Relaxed surfaces of ZrTcP (P-62m)

Miller indices refer to the conventional cell with roughly a = 6.8 Å, c = 3.5 Å. A slab's termination, or an adsorbate's site, needn't be the most stable one. Unless it was free, the lattice is the bulk crystal's, which may come from another functional.

A (11-21) slab (9 P, 9 Tc and 9 Zr atoms), relaxed in PBE with the first 9 atoms held:
27
Lattice="7.6282 0 0 -1.3406 7.5094 0 0 0 21.1406" pbc="T T F"
P 4.639 2.503 9.946
P 1.649 5.006 9.946
Zr 3.265 0.181 10.17
Zr -0.396 3.246 10.17
Tc 6.166 0.482 10.544
Tc -0.61 6.155 10.544
Zr 4.243 5.068 10.719
P 0.824 0.985 11.168
Tc 2.38 2.843 11.195
P 3.012 0.519 7.503
P -0.019 3.057 7.503
Zr 5.539 1.379 7.832
Zr 0.384 5.695 7.832
Zr 2.649 3.163 8.246
Tc 5.453 4.248 8.337
Tc 3.224 6.115 8.337
P 5.546 6.624 8.492
Tc 0.793 0.947 8.79
Zr 4.798 2.081 12.57
Zr 1.206 5.089 12.57
Tc 2.326 0.492 12.837
Tc 0.076 2.376 12.837
P 6.229 4.391 12.776
P 3.228 6.903 12.776
Zr 5.857 6.995 12.986
Tc 3.82 4.563 13.349
P 2.307 2.755 13.668

A (11-21) slab (9 P, 9 Tc and 9 Zr atoms), relaxed in PBE with the first 14 atoms held:
27
Lattice="7.6282 0 0 -1.3406 7.5094 0 0 0 21.1406" pbc="T T F"
P 2.307 2.755 6.223
Tc 3.82 4.563 6.542
Zr 5.857 6.995 6.905
Tc 2.326 0.492 7.053
Tc 0.076 2.376 7.053
P 6.229 4.391 7.114
P 3.228 6.903 7.114
Zr 4.798 2.081 7.321
Zr 1.206 5.089 7.321
P 0.824 0.985 8.722
Tc 2.38 2.843 8.696
Zr 4.243 5.068 9.172
Tc 6.166 0.482 9.347
Tc -0.61 6.155 9.347
Zr 3.287 0.137 9.651
Zr -0.442 3.26 9.651
P 4.619 2.522 9.902
P 1.671 4.991 9.902
Tc 0.797 0.952 11.087
P 5.552 6.63 11.411
Tc 5.451 4.251 11.542
Tc 3.227 6.113 11.542
Zr 2.648 3.163 11.625
Zr 5.533 1.389 12.021
Zr 0.395 5.691 12.021
P 3.018 0.519 12.331
P -0.019 3.062 12.331

A (11-21) slab with N added as an adsorbate (1 N, 9 P, 9 Tc and 9 Zr atoms), relaxed in PBE with the first 15 atoms held:
28
Lattice="7.6282 0 0 -1.3406 7.5094 0 0 0 21.1406" pbc="T T F"
P 3.012 0.519 6.253
P -0.019 3.057 6.253
Zr 5.539 1.379 6.582
Zr 0.384 5.695 6.582
Zr 2.649 3.163 6.996
Tc 5.453 4.248 7.087
Tc 3.224 6.115 7.087
P 5.546 6.624 7.242
Tc 0.793 0.947 7.54
P 4.639 2.503 8.696
P 1.649 5.006 8.696
Zr 3.265 0.181 8.92
Zr -0.396 3.246 8.92
Tc 6.166 0.482 9.294
Tc -0.61 6.155 9.294
Zr 4.276 5.112 9.474
Tc 2.423 2.9 9.834
P 0.828 0.972 9.868
P 6.235 4.522 11.323
Zr 1.217 5.135 11.288
P 3.213 6.905 11.273
Tc 2.366 0.559 11.532
Zr 4.897 2.087 11.462
Tc 0.178 2.419 11.588
Zr 5.769 7.19 11.945
Tc 3.834 4.65 12.107
P 2.38 2.827 12.359
N 6.455 1.466 12.692

A (11-21) slab with N added as an adsorbate (1 N, 9 P, 9 Tc and 9 Zr atoms), relaxed in PBE with the first 14 atoms held:
28
Lattice="7.6282 0 0 -1.3406 7.5094 0 0 0 21.1406" pbc="T T F"
P 2.307 2.755 6.223
Tc 3.82 4.563 6.542
Zr 5.857 6.995 6.905
Tc 2.326 0.492 7.053
Tc 0.076 2.376 7.053
P 6.229 4.391 7.114
P 3.228 6.903 7.114
Zr 4.798 2.081 7.321
Zr 1.206 5.089 7.321
P 0.824 0.985 8.722
Tc 2.38 2.843 8.696
Zr 4.243 5.068 9.172
Tc 6.166 0.482 9.347
Tc -0.61 6.155 9.347
Zr 3.295 0.144 9.612
Zr -0.437 3.269 9.612
P 4.623 2.529 9.902
P 1.677 4.996 9.902
Tc 0.822 0.982 11.06
P 5.611 6.702 11.323
Zr 2.637 3.149 11.658
Tc 5.452 4.311 11.651
Tc 3.286 6.125 11.651
Zr 5.569 1.4 12.019
Zr 0.4 5.728 12.019
P 3.048 0.503 12.358
P -0.04 3.089 12.358
N 3.787 4.523 12.659

A (11-21) slab (9 P, 9 Tc and 9 Zr atoms), relaxed in PBE with the first 15 atoms held:
27
Lattice="7.6282 0 0 -1.3406 7.5094 0 0 0 21.1406" pbc="T T F"
P 3.012 0.519 6.253
P -0.019 3.057 6.253
Zr 5.539 1.379 6.582
Zr 0.384 5.695 6.582
Zr 2.649 3.163 6.996
Tc 5.453 4.248 7.087
Tc 3.224 6.115 7.087
P 5.546 6.624 7.242
Tc 0.793 0.947 7.54
P 4.639 2.503 8.696
P 1.649 5.006 8.696
Zr 3.265 0.181 8.92
Zr -0.396 3.246 8.92
Tc 6.166 0.482 9.294
Tc -0.61 6.155 9.294
Zr 4.276 5.107 9.494
P 0.828 0.989 9.836
Tc 2.403 2.87 9.836
Zr 4.817 2.092 11.309
Zr 1.212 5.109 11.309
Tc 2.327 0.514 11.531
Tc 0.097 2.381 11.531
P 6.245 4.405 11.525
P 3.238 6.922 11.526
Zr 5.882 7.025 11.728
Tc 3.831 4.576 12.079
P 2.321 2.772 12.348
